Relaxed structures from a DFT study of Cl substituting for Ni at the (011) twin boundary in MnP-type NiSi

They can include metastable forms and reference structures, such as a clean host or a free molecule. Learned potentials proposed many of the starting structures, and made any amorphous part.

A periodic cell (ClNi79Si80), relaxed in r2SCAN with the first 24 atoms held:
160
Lattice="5.111 6.4961 0 -5.111 6.4961 0 0 0 28.746" pbc="T T T"
Ni 1.278 2.086 0
Ni -1.278 2.733 0
Ni -1.278 5.334 0
Ni 3.833 5.334 0
Ni -3.833 5.981 0
Ni 1.278 5.981 0
Ni 1.278 8.582 0
Ni -1.278 9.229 0
Si -0.401 0.762 0.951
Si 0.401 4.01 0.951
Si -0.401 7.258 0.951
Si 0.401 10.507 0.951
Si -2.846 5.54 1.96
Si 2.265 5.54 1.96
Si -2.265 8.788 1.96
Si 2.846 8.788 1.96
Si -0.291 2.292 26.787
Si 0.291 5.54 26.787
Si -0.291 8.788 26.787
Si 0.291 12.036 26.787
Si -2.956 4.011 27.796
Si 2.155 4.01 27.796
Si -2.155 7.258 27.796
Si 2.956 7.258 27.796
Ni -1.22 4.21 2.667
Ni -3.895 7.459 2.669
Ni 1.215 7.461 2.668
Ni -1.219 10.708 2.672
Ni 1.313 3.661 3.059
Ni -1.319 6.911 3.061
Ni 3.791 6.911 3.06
Ni 1.313 10.157 3.061
Si -0.35 2.342 3.817
Si 0.342 5.591 3.816
Si -0.351 8.838 3.82
Si 0.341 12.088 3.819
Si -2.192 3.985 4.766
Si 2.918 3.981 4.767
Si -2.931 7.229 4.767
Si 2.175 7.231 4.766
Ni 1.231 2.683 5.551
Ni -1.243 5.936 5.555
Ni 3.857 5.934 5.556
Ni 1.233 9.178 5.555
Ni -1.327 2.094 5.889
Ni -3.803 5.344 5.888
Ni 1.309 5.345 5.89
Ni -1.325 8.591 5.894
Si 0.352 0.794 6.654
Si -0.372 4.044 6.654
Si 0.358 7.292 6.676
Si -0.38 10.544 6.656
Si -2.198 5.68 7.62
Si 2.896 5.672 7.629
Si -2.939 8.912 7.623
Si 2.193 8.924 7.621
Ni 1.22 4.363 8.394
Ni -1.254 7.617 8.4
Ni 3.859 7.607 8.399
Ni 1.226 10.888 8.363
Ni -1.326 3.787 8.725
Ni -3.825 7.027 8.73
Ni -1.351 10.279 8.731
Ni 1.308 7.04 8.764
Si 0.329 2.482 9.522
Si -0.364 5.716 9.521
Si 0.359 9.022 9.457
Si -0.39 12.207 9.531
Si -2.923 4.13 10.445
Si 2.161 4.116 10.484
Si 2.939 7.349 10.499
Si -2.284 7.365 10.451
Ni -3.92 6.046 11.246
Ni -1.268 9.32 11.237
Ni -1.255 2.799 11.278
Ni 1.279 6.033 11.316
Ni 1.36 8.758 11.491
Ni 1.285 2.217 11.591
Ni -1.372 5.453 11.589
Ni 3.771 5.468 11.649
Si -0.323 7.404 11.925
Si -0.341 0.918 12.399
Si 0.263 4.164 12.437
Si 0.334 10.654 12.374
Si -2.327 9.233 13.275
Si -2.922 5.748 13.358
Si 2.875 8.911 13.4
Si 2.167 5.789 13.461
Cl -0.567 7.504 14.099
Ni -1.278 4.339 14.313
Ni -3.793 7.673 14.302
Ni 1.348 10.345 14.348
Ni -1.245 10.945 14.332
Ni 1.246 3.811 14.444
Ni 3.868 7.023 14.411
Ni 1.441 7.597 14.862
Si -0.405 2.476 15.343
Si 0.459 12.295 15.355
Si 0.379 5.569 15.505
Si -0.194 9.422 15.623
Si -2.407 7.356 16.25
Si -2.812 4.149 16.353
Si 2.289 4.173 16.403
Si 2.998 7.426 16.485
Ni -1.244 5.537 17.108
Ni 3.949 5.463 17.136
Ni 1.226 2.267 17.15
Ni 1.263 8.696 17.231
Ni -1.285 2.82 17.509
Ni -3.794 6.02 17.521
Ni 1.347 6.09 17.503
Ni -1.334 9.257 17.503
Si -0.308 0.878 18.291
Si 0.356 4.16 18.27
Si -0.376 7.347 18.281
Si 0.37 10.577 18.293
Si -2.173 5.728 19.223
Si 2.946 5.725 19.221
Si -2.918 8.967 19.226
Si 2.229 8.989 19.267
Ni -1.21 3.783 20.026
Ni -3.857 7.022 20.029
Ni 1.259 7.038 19.993
Ni -1.234 10.269 20.016
Ni 1.333 4.37 20.344
Ni -1.31 7.611 20.373
Ni 3.816 7.607 20.364
Ni 1.336 10.869 20.362
Si 0.383 2.421 21.125
Si -0.341 5.672 21.115
Si 0.373 8.918 21.12
Si -0.353 12.156 21.131
Si -2.178 4.045 22.091
Si 2.925 4.043 22.088
Si -2.913 7.295 22.099
Si 2.199 7.292 22.081
Ni -1.228 2.095 22.854
Ni -3.863 5.342 22.857
Ni 1.247 5.345 22.855
Ni -1.229 8.595 22.863
Ni 1.323 2.685 23.198
Ni -1.303 5.937 23.184
Ni 3.801 5.933 23.194
Ni 1.324 9.18 23.191
Si 0.375 0.733 23.982
Si -0.363 3.986 23.982
Si 0.381 7.232 23.981
Si -0.363 10.479 23.98
Si -2.894 5.591 24.928
Si 2.212 5.591 24.929
Si -2.205 8.84 24.932
Si 2.905 8.838 24.926
Ni 1.242 3.661 25.689
Ni -1.235 6.912 25.685
Ni 3.874 6.911 25.688
Ni 1.243 10.158 25.686
Ni -1.336 4.211 26.078
Ni -3.771 7.459 26.08
Ni 1.34 7.459 26.081
Ni -1.336 10.709 26.077

A periodic cell (ClNi79Si80), relaxed in r2SCAN with the first 24 atoms held:
160
Lattice="5.111 6.4961 0 -5.111 6.4961 0 0 0 28.746" pbc="T T T"
Ni 1.278 2.086 0
Ni -1.278 2.733 0
Ni -1.278 5.334 0
Ni 3.833 5.334 0
Ni -3.833 5.981 0
Ni 1.278 5.981 0
Ni 1.278 8.582 0
Ni -1.278 9.229 0
Si -0.401 0.762 0.951
Si 0.401 4.01 0.951
Si -0.401 7.258 0.951
Si 0.401 10.507 0.951
Si -2.846 5.54 1.96
Si 2.265 5.54 1.96
Si -2.265 8.788 1.96
Si 2.846 8.788 1.96
Si -0.291 2.292 26.787
Si 0.291 5.54 26.787
Si -0.291 8.788 26.787
Si 0.291 12.036 26.787
Si -2.956 4.011 27.796
Si 2.155 4.01 27.796
Si -2.155 7.258 27.796
Si 2.956 7.258 27.796
Ni -1.219 4.206 2.662
Ni -3.894 7.457 2.666
Ni 1.216 7.457 2.664
Ni -1.219 10.704 2.668
Ni 1.314 3.658 3.06
Ni -1.32 6.905 3.059
Ni 3.794 6.905 3.055
Ni 1.314 10.153 3.057
Si -0.347 2.335 3.812
Si 0.339 5.586 3.807
Si -0.346 8.831 3.81
Si 0.344 12.082 3.809
Si -2.19 3.96 4.756
Si 2.924 3.955 4.763
Si -2.935 7.209 4.765
Si 2.182 7.205 4.759
Ni -1.251 5.908 5.546
Ni 3.869 5.905 5.539
Ni 1.238 9.158 5.547
Ni 1.234 2.66 5.553
Ni -1.324 2.066 5.88
Ni -3.8 5.317 5.879
Ni 1.309 5.314 5.868
Ni -1.321 8.562 5.876
Si -0.388 4.02 6.64
Si 0.358 7.262 6.64
Si 0.352 0.764 6.655
Si -0.367 10.507 6.652
Si -2.211 5.64 7.617
Si 2.924 5.611 7.599
Si -2.916 8.863 7.611
Si 2.193 8.871 7.61
Ni 1.226 4.319 8.318
Ni -1.235 7.583 8.383
Ni 3.856 7.555 8.39
Ni 1.232 10.808 8.382
Ni -1.342 3.739 8.724
Ni -3.813 6.983 8.73
Ni 1.333 6.976 8.698
Ni -1.31 10.225 8.731
Si -0.339 5.69 9.443
Si 0.329 2.444 9.46
Si 0.397 8.906 9.517
Si -0.374 12.165 9.519
Si 2.148 4.025 10.396
Si -2.939 4.023 10.466
Si -2.21 7.243 10.465
Si 2.868 7.281 10.478
Ni -1.216 9.152 11.169
Ni -1.265 2.725 11.27
Ni -3.904 5.944 11.253
Ni 1.221 5.964 11.281
Ni 1.285 2.143 11.465
Ni -1.291 5.38 11.457
Ni 3.704 5.298 11.584
Ni 1.322 8.662 11.66
Si -0.436 0.809 12.277
Si 0.271 4.049 12.408
Si -0.308 7.299 12.448
Si 0.325 10.589 12.399
Si -2.236 9.83 12.952
Si -2.594 5.302 13.247
Si 2.166 5.779 13.405
Si 3.007 8.947 13.472
Cl -3.16 7.277 14.031
Ni 1.241 3.846 14.416
Ni 3.822 7.005 14.386
Ni 1.294 7.653 14.409
Ni 1.28 10.271 14.405
Ni -1.121 6.917 14.59
Ni -1.324 10.881 14.675
Ni -1.256 4.266 14.753
Si -0.276 2.303 15.418
Si -0.39 8.947 15.371
Si 0.482 5.705 15.455
Si 0.261 12.225 15.487
Si -2.889 4.241 16.407
Si 2.223 4.152 16.436
Si 2.857 7.397 16.383
Si -2.132 7.469 16.583
Ni -1.183 5.504 17.142
Ni 1.24 8.78 17.118
Ni 1.244 2.239 17.21
Ni 3.857 5.45 17.249
Ni -1.315 2.838 17.451
Ni -3.8 6.115 17.477
Ni -1.276 9.346 17.547
Ni 1.345 6.058 17.559
Si -0.385 0.901 18.269
Si 0.358 4.118 18.301
Si -0.297 7.4 18.312
Si 0.404 10.655 18.292
Si -2.188 5.758 19.22
Si 2.21 9.003 19.211
Si 2.921 5.758 19.297
Si -2.904 9.017 19.274
Ni -1.24 3.81 20.015
Ni -3.867 7.061 20.005
Ni 1.247 7.064 20.036
Ni -1.215 10.315 20.027
Ni 1.315 4.399 20.386
Ni -1.304 7.641 20.373
Ni 3.794 7.647 20.367
Ni 1.335 10.887 20.374
Si 0.359 2.447 21.129
Si -0.366 5.693 21.13
Si 0.374 8.945 21.135
Si -0.343 12.199 21.138
Si -2.182 4.058 22.097
Si 2.933 4.068 22.097
Si -2.918 7.311 22.084
Si 2.2 7.308 22.106
Ni -1.231 2.11 22.866
Ni -3.865 5.361 22.865
Ni 1.241 5.359 22.865
Ni -1.234 8.608 22.861
Ni 1.319 2.701 23.194
Ni -1.315 5.949 23.196
Ni 3.805 5.947 23.208
Ni 1.321 9.197 23.204
Si 0.379 0.75 23.987
Si -0.368 3.998 23.985
Si 0.373 7.244 23.985
Si -0.367 10.491 23.989
Si -2.9 5.596 24.935
Si 2.211 5.596 24.935
Si -2.208 8.844 24.93
Si 2.906 8.845 24.935
Ni 1.241 3.666 25.688
Ni -1.237 6.914 25.689
Ni 3.874 6.914 25.691
Ni 1.241 10.162 25.691
Ni -1.337 4.215 26.082
Ni -3.77 7.463 26.084
Ni 1.339 7.463 26.081
Ni -1.338 10.71 26.083

A periodic cell (ClNi79Si80), relaxed in r2SCAN with the first 24 atoms held:
160
Lattice="5.111 6.4961 0 -5.111 6.4961 0 0 0 28.746" pbc="T T T"
Ni 1.278 2.086 0
Ni -1.278 2.733 0
Ni -1.278 5.334 0
Ni 3.833 5.334 0
Ni -3.833 5.981 0
Ni 1.278 5.981 0
Ni 1.278 8.582 0
Ni -1.278 9.229 0
Si -0.401 0.762 0.951
Si 0.401 4.01 0.951
Si -0.401 7.258 0.951
Si 0.401 10.507 0.951
Si -2.846 5.54 1.96
Si 2.265 5.54 1.96
Si -2.265 8.788 1.96
Si 2.846 8.788 1.96
Si -0.291 2.292 26.787
Si 0.291 5.54 26.787
Si -0.291 8.788 26.787
Si 0.291 12.036 26.787
Si -2.956 4.011 27.796
Si 2.155 4.01 27.796
Si -2.155 7.258 27.796
Si 2.956 7.258 27.796
Ni -1.218 4.21 2.67
Ni -3.895 7.46 2.67
Ni 1.218 7.46 2.671
Ni -1.218 10.707 2.667
Ni 1.316 3.662 3.062
Ni -1.318 6.909 3.059
Ni 3.794 6.91 3.061
Ni 1.315 10.158 3.06
Si -0.345 2.342 3.82
Si 0.344 5.591 3.815
Si -0.347 8.838 3.816
Si 0.344 12.087 3.817
Si -2.186 3.976 4.765
Si 2.927 3.978 4.766
Si -2.93 7.227 4.766
Si 2.184 7.226 4.769
Ni -1.246 5.928 5.548
Ni 1.24 2.68 5.56
Ni 3.871 5.928 5.559
Ni 1.237 9.179 5.555
Ni -1.319 2.089 5.891
Ni -3.799 5.339 5.888
Ni 1.316 5.336 5.884
Ni -1.32 8.586 5.886
Si 0.365 0.792 6.668
Si -0.373 4.043 6.656
Si 0.359 7.285 6.651
Si -0.373 10.532 6.662
Si -2.204 5.67 7.62
Si 2.921 5.659 7.625
Si -2.907 8.91 7.626
Si 2.188 8.909 7.621
Ni 1.243 4.361 8.371
Ni -1.233 7.615 8.393
Ni 3.864 7.606 8.385
Ni 1.229 10.847 8.378
Ni -1.331 3.783 8.729
Ni -3.793 7.026 8.745
Ni 1.315 7.028 8.723
Ni -1.312 10.271 8.75
Si 0.356 2.483 9.487
Si -0.351 5.724 9.468
Si -0.359 12.216 9.52
Si 0.35 8.963 9.559
Si -2.942 4.106 10.455
Si 2.181 4.072 10.469
Si -2.177 7.368 10.489
Si 2.852 7.351 10.451
Ni -1.262 2.817 11.21
Ni 1.219 6.011 11.248
Ni -3.854 6.053 11.259
Ni -1.245 9.289 11.321
Ni -1.288 5.426 11.509
Ni 1.306 2.198 11.565
Ni 3.745 5.435 11.585
Ni 1.332 8.731 11.656
Si -0.438 0.921 12.154
Si 0.345 10.684 12.336
Si 0.303 4.112 12.392
Si -0.296 7.361 12.398
Si -2.801 5.573 13.262
Si 2.142 5.661 13.352
Si -2.288 8.755 13.361
Si 2.997 8.936 13.383
Ni -1.288 10.714 13.985
Ni 3.799 7.001 14.274
Ni 1.283 7.578 14.323
Ni 1.271 10.131 14.336
Ni 1.29 3.736 14.389
Ni -1.277 4.367 14.405
Ni -1.255 6.944 14.39
Cl -4.27 6.88 14.539
Si 0.442 5.696 15.338
Si -0.441 8.872 15.278
Si -0.421 2.577 15.467
Si 0.035 11.607 15.578
Si -2.825 4.112 16.311
Si 2.9 7.333 16.345
Si 2.283 4.133 16.354
Si -2.168 7.405 16.469
Ni -1.202 5.434 17.095
Ni 1.251 8.698 17.082
Ni 1.236 2.234 17.167
Ni 3.862 5.432 17.32
Ni -1.322 2.764 17.529
Ni -3.782 5.986 17.5
Ni 1.331 6.017 17.468
Ni -1.283 9.287 17.477
Si -0.32 7.339 18.25
Si -0.326 0.837 18.282
Si 0.365 4.093 18.284
Si 0.405 10.553 18.291
Si -2.187 5.704 19.196
Si 2.187 8.947 19.212
Si -2.914 8.977 19.231
Si 2.893 5.737 19.315
Ni -1.243 3.768 20.014
Ni -3.854 7.02 20.016
Ni 1.217 7.024 20.028
Ni -1.229 10.271 20
Ni -1.312 7.597 20.331
Ni 1.31 4.357 20.38
Ni 3.794 7.623 20.368
Ni 1.331 10.845 20.363
Si 0.368 2.408 21.125
Si -0.376 5.654 21.123
Si 0.355 8.91 21.12
Si -0.347 12.165 21.123
Si -2.186 4.036 22.091
Si 2.93 4.045 22.082
Si -2.909 7.288 22.084
Si 2.192 7.291 22.095
Ni -1.235 2.091 22.861
Ni -3.867 5.341 22.86
Ni 1.24 5.339 22.859
Ni -1.235 8.591 22.854
Ni 1.321 2.683 23.19
Ni -1.314 5.929 23.195
Ni 3.801 5.929 23.193
Ni 1.313 9.181 23.191
Si 0.376 0.733 23.978
Si -0.368 3.978 23.981
Si 0.371 7.228 23.981
Si -0.37 10.478 23.983
Si -2.9 5.591 24.932
Si 2.212 5.59 24.929
Si -2.208 8.838 24.928
Si 2.901 8.839 24.929
Ni 1.241 3.662 25.687
Ni -1.238 6.91 25.689
Ni 3.873 6.91 25.685
Ni 1.24 10.159 25.687
Ni -1.337 4.211 26.077
Ni -3.772 7.46 26.078
Ni 1.338 7.46 26.077
Ni -1.338 10.707 26.08

A periodic cell (ClNi79Si80), relaxed in r2SCAN with the first 24 atoms held:
160
Lattice="5.111 6.4961 0 -5.111 6.4961 0 0 0 28.746" pbc="T T T"
Ni 1.278 2.086 0
Ni -1.278 2.733 0
Ni -1.278 5.334 0
Ni 3.833 5.334 0
Ni -3.833 5.981 0
Ni 1.278 5.981 0
Ni 1.278 8.582 0
Ni -1.278 9.229 0
Si -0.401 0.762 0.951
Si 0.401 4.01 0.951
Si -0.401 7.258 0.951
Si 0.401 10.507 0.951
Si -2.846 5.54 1.96
Si 2.265 5.54 1.96
Si -2.265 8.788 1.96
Si 2.846 8.788 1.96
Si -0.291 2.292 26.787
Si 0.291 5.54 26.787
Si -0.291 8.788 26.787
Si 0.291 12.036 26.787
Si -2.956 4.011 27.796
Si 2.155 4.01 27.796
Si -2.155 7.258 27.796
Si 2.956 7.258 27.796
Ni -1.218 4.21 2.668
Ni -3.894 7.458 2.668
Ni 1.217 7.459 2.671
Ni -1.218 10.707 2.672
Ni 1.318 3.662 3.063
Ni -1.318 6.909 3.058
Ni 3.795 6.909 3.062
Ni 1.314 10.156 3.059
Si -0.343 2.342 3.817
Si 0.343 5.59 3.814
Si -0.349 8.837 3.818
Si 0.346 12.086 3.82
Si -2.189 3.974 4.764
Si 2.928 3.976 4.77
Si -2.927 7.226 4.765
Si 2.179 7.219 4.768
Ni 1.243 2.68 5.565
Ni -1.243 5.927 5.55
Ni 3.867 5.923 5.557
Ni 1.234 9.171 5.552
Ni -1.32 2.082 5.881
Ni -3.793 5.337 5.892
Ni 1.31 5.331 5.886
Ni -1.319 8.585 5.895
Si 0.369 0.789 6.652
Si -0.378 4.036 6.65
Si 0.354 7.279 6.662
Si -0.366 10.532 6.669
Si 2.903 5.642 7.621
Si -2.183 5.668 7.624
Si -2.903 8.913 7.636
Si 2.185 8.897 7.612
Ni 1.217 4.352 8.388
Ni -1.235 7.601 8.422
Ni 3.862 7.596 8.355
Ni 1.252 10.851 8.378
Ni -1.337 3.781 8.727
Ni -3.783 7.014 8.725
Ni 1.303 7.003 8.731
Ni -1.307 10.272 8.752
Si 0.314 2.462 9.45
Si 0.402 8.97 9.513
Si -0.339 12.221 9.48
Si -0.379 5.709 9.57
Si 2.893 7.342 10.43
Si 2.151 4.046 10.473
Si -2.889 4.136 10.472
Si -2.203 7.352 10.505
Ni -1.193 9.294 11.203
Ni -1.26 2.794 11.282
Ni -3.895 6.049 11.303
Ni 1.257 6.012 11.27
Ni 1.206 2.175 11.445
Ni 3.755 5.374 11.48
Ni 1.385 8.712 11.601
Ni -1.369 5.513 11.694
Si -0.5 0.809 12.263
Si 0.405 10.673 12.288
Si 0.281 4.188 12.393
Si -0.235 7.371 12.374
Si 2.24 5.701 13.416
Si 2.984 8.967 13.423
Si -1.484 9.233 13.387
Si -2.97 5.675 13.517
Cl -3.484 8.451 13.614
Ni 1.252 10.194 14.348
Ni -1.262 4.38 14.386
Ni -1.165 6.998 14.4
Ni 3.826 7.071 14.405
Ni 1.332 7.607 14.382
Ni 1.214 3.893 14.501
Ni -1.311 10.955 14.713
Si 0.443 12.336 15.277
Si 0.416 5.769 15.416
Si -0.453 2.489 15.489
Si -0.33 8.914 15.464
Si -2.839 4.15 16.329
Si -2.203 7.417 16.403
Si 2.841 7.397 16.387
Si 2.237 4.184 16.468
Ni 1.226 2.254 17.158
Ni -1.221 5.472 17.155
Ni 3.918 5.491 17.152
Ni 1.236 8.738 17.179
Ni -3.782 6.072 17.409
Ni 1.317 6.054 17.535
Ni -1.293 9.32 17.514
Ni -1.345 2.808 17.559
Si -0.344 0.863 18.253
Si 0.349 4.116 18.298
Si -0.366 7.365 18.281
Si 0.386 10.649 18.269
Si -2.208 5.735 19.213
Si 2.934 5.736 19.23
Si -2.908 8.995 19.231
Si 2.175 8.994 19.26
Ni -1.245 3.796 20.024
Ni -3.871 7.042 19.994
Ni 1.241 7.033 20.015
Ni -1.227 10.292 20.016
Ni 3.799 7.629 20.341
Ni 1.321 4.381 20.37
Ni -1.319 7.622 20.358
Ni 1.318 10.877 20.368
Si 0.364 2.431 21.116
Si -0.367 5.678 21.123
Si 0.361 8.923 21.126
Si -0.359 12.182 21.12
Si -2.192 4.053 22.095
Si 2.927 4.055 22.088
Si -2.923 7.296 22.079
Si 2.196 7.299 22.084
Ni -1.236 2.102 22.852
Ni -3.874 5.352 22.86
Ni 1.24 5.353 22.853
Ni -1.239 8.598 22.853
Ni 1.316 2.691 23.186
Ni -1.317 5.941 23.194
Ni 3.799 5.941 23.192
Ni 1.315 9.185 23.196
Si 0.373 0.743 23.98
Si -0.368 3.989 23.978
Si 0.37 7.235 23.98
Si -0.371 10.483 23.982
Si -2.902 5.594 24.931
Si 2.21 5.593 24.927
Si -2.209 8.84 24.926
Si 2.904 8.841 24.927
Ni 1.24 3.663 25.686
Ni -1.239 6.911 25.688
Ni 3.873 6.912 25.687
Ni 1.24 10.16 25.687
Ni -1.337 4.212 26.076
Ni -3.772 7.462 26.078
Ni 1.339 7.461 26.076
Ni -1.339 10.708 26.079

A slab (ClNi79Si80), relaxed in r2SCAN with the first 24 atoms held:
160
Lattice="5.111 6.4961 0 -5.111 6.4961 0 0 0 40.47" pbc="T T F"
Si -0.293 2.347 19.711
Si 0.298 5.595 19.711
Si -0.293 8.843 19.711
Si 0.298 12.091 19.711
Si -2.95 4.055 20.719
Si 2.161 4.055 20.719
Si -2.156 7.303 20.719
Si 2.955 7.303 20.719
Ni 1.278 2.13 21.662
Ni -1.276 2.772 21.68
Ni -1.273 5.379 21.662
Ni 3.838 5.378 21.662
Ni -3.829 6.02 21.68
Ni 1.282 6.02 21.68
Ni 1.278 8.627 21.662
Ni -1.276 9.268 21.68
Si -0.399 0.802 22.62
Si 0.404 4.05 22.62
Si -0.399 7.298 22.62
Si 0.404 10.546 22.62
Si -2.842 5.568 23.636
Si 2.269 5.568 23.636
Si -2.263 8.816 23.636
Si 2.848 8.816 23.636
Si -2.957 5.703 6.502
Si 2.155 5.703 6.501
Si -2.151 8.952 6.503
Si 2.96 8.952 6.502
Ni 1.283 3.757 7.285
Ni -1.279 7.005 7.285
Ni 3.832 7.005 7.285
Ni 1.283 10.253 7.285
Ni -1.343 4.394 7.513
Ni -3.764 7.641 7.513
Ni 1.347 7.641 7.513
Ni -1.343 10.89 7.513
Si -0.347 2.456 8.21
Si 0.352 5.705 8.211
Si -0.347 8.952 8.21
Si 0.351 12.2 8.211
Si -2.886 4.219 9.261
Si 2.225 4.219 9.261
Si -2.221 7.467 9.26
Si 2.89 7.467 9.26
Ni 1.233 2.285 10.026
Ni -1.229 5.533 10.027
Ni 3.882 5.533 10.027
Ni 1.233 8.781 10.026
Ni -1.305 2.86 10.344
Ni -3.802 6.108 10.344
Ni 1.309 6.108 10.344
Ni -1.305 9.356 10.344
Si -0.355 0.923 11.129
Si 0.359 4.171 11.128
Si -0.355 7.419 11.129
Si 0.36 10.667 11.128
Si -2.198 5.812 12.093
Si 2.914 5.812 12.093
Si -2.909 9.06 12.092
Si 2.202 9.06 12.092
Ni -1.237 3.869 12.881
Ni -3.87 7.117 12.881
Ni 1.241 7.117 12.881
Ni -1.237 10.365 12.881
Ni 1.318 4.453 13.208
Ni -1.314 7.701 13.209
Ni 3.797 7.702 13.208
Ni 1.318 10.949 13.208
Si 0.365 2.509 13.998
Si -0.36 5.757 13.997
Si 0.365 9.005 13.998
Si -0.361 12.253 13.998
Si -2.194 4.117 14.961
Si 2.917 4.117 14.962
Si -2.913 7.365 14.962
Si 2.199 7.365 14.962
Ni -1.236 2.172 15.737
Ni -3.87 5.42 15.737
Ni 1.241 5.419 15.737
Ni -1.237 8.668 15.738
Ni 1.317 2.752 16.085
Ni -1.312 6 16.084
Ni 3.799 6 16.085
Ni 1.317 9.248 16.085
Si 0.368 0.805 16.876
Si -0.364 4.053 16.876
Si 0.368 7.301 16.876
Si -0.364 10.549 16.876
Si -2.904 5.648 17.825
Si 2.207 5.648 17.825
Si -2.203 8.897 17.825
Si 2.908 8.896 17.825
Ni 1.242 3.717 18.601
Ni -1.238 6.965 18.6
Ni 3.873 6.965 18.601
Ni 1.242 10.213 18.6
Ni -1.334 4.27 18.977
Ni -3.772 7.518 18.977
Ni 1.338 7.519 18.977
Ni -1.334 10.767 18.977
Ni -1.214 4.24 24.358
Ni -3.89 7.487 24.357
Ni 1.222 7.485 24.356
Ni -1.216 10.737 24.359
Ni 1.317 3.692 24.746
Ni -1.313 6.941 24.748
Ni 3.799 6.939 24.739
Ni 1.319 10.187 24.741
Si -0.341 2.37 25.519
Si 0.346 5.62 25.522
Si -0.339 8.869 25.511
Si 0.349 12.115 25.509
Si -2.184 4.023 26.465
Si 2.922 4.014 26.467
Si -2.931 7.265 26.469
Si 2.203 7.271 26.463
Ni 1.237 2.714 27.268
Ni -1.245 5.966 27.276
Ni 3.88 5.958 27.255
Ni 1.248 9.216 27.261
Ni -1.309 2.141 27.607
Ni -3.797 5.379 27.592
Ni 1.327 5.386 27.601
Ni -1.322 8.629 27.585
Si 0.364 7.334 28.348
Si 0.345 0.82 28.401
Si -0.338 4.081 28.392
Si -0.346 10.565 28.387
Si -2.225 5.667 29.343
Si 2.949 5.696 29.336
Si -2.917 8.94 29.344
Si 2.197 8.935 29.348
Ni 1.28 4.391 30.143
Ni -1.249 7.613 30.076
Ni 3.866 7.631 30.182
Ni 1.227 10.864 30.163
Ni -1.327 3.779 30.443
Ni 1.327 7.036 30.4
Ni -3.8 7.037 30.458
Ni -1.312 10.305 30.467
Si -0.352 5.727 31.141
Si 0.386 2.517 31.2
Si 0.328 8.944 31.186
Si -0.386 12.236 31.314
Si -2.183 7.169 32.208
Si -2.888 3.886 32.275
Si 2.344 4.046 32.322
Si 2.888 7.141 32.287
Ni -1.174 2.593 32.928
Ni -3.881 5.856 32.903
Ni 1.152 5.882 32.853
Ni -1.213 9.079 32.945
Ni -1.276 5.216 33.119
Ni 1.34 2.009 33.158
Ni 1.236 8.472 33.164
Si 0.229 10.542 33.701
Si -0.306 0.649 33.871
Si 0.439 3.947 33.871
Si -0.438 7.136 33.972
Cl 4.057 6.758 35.761
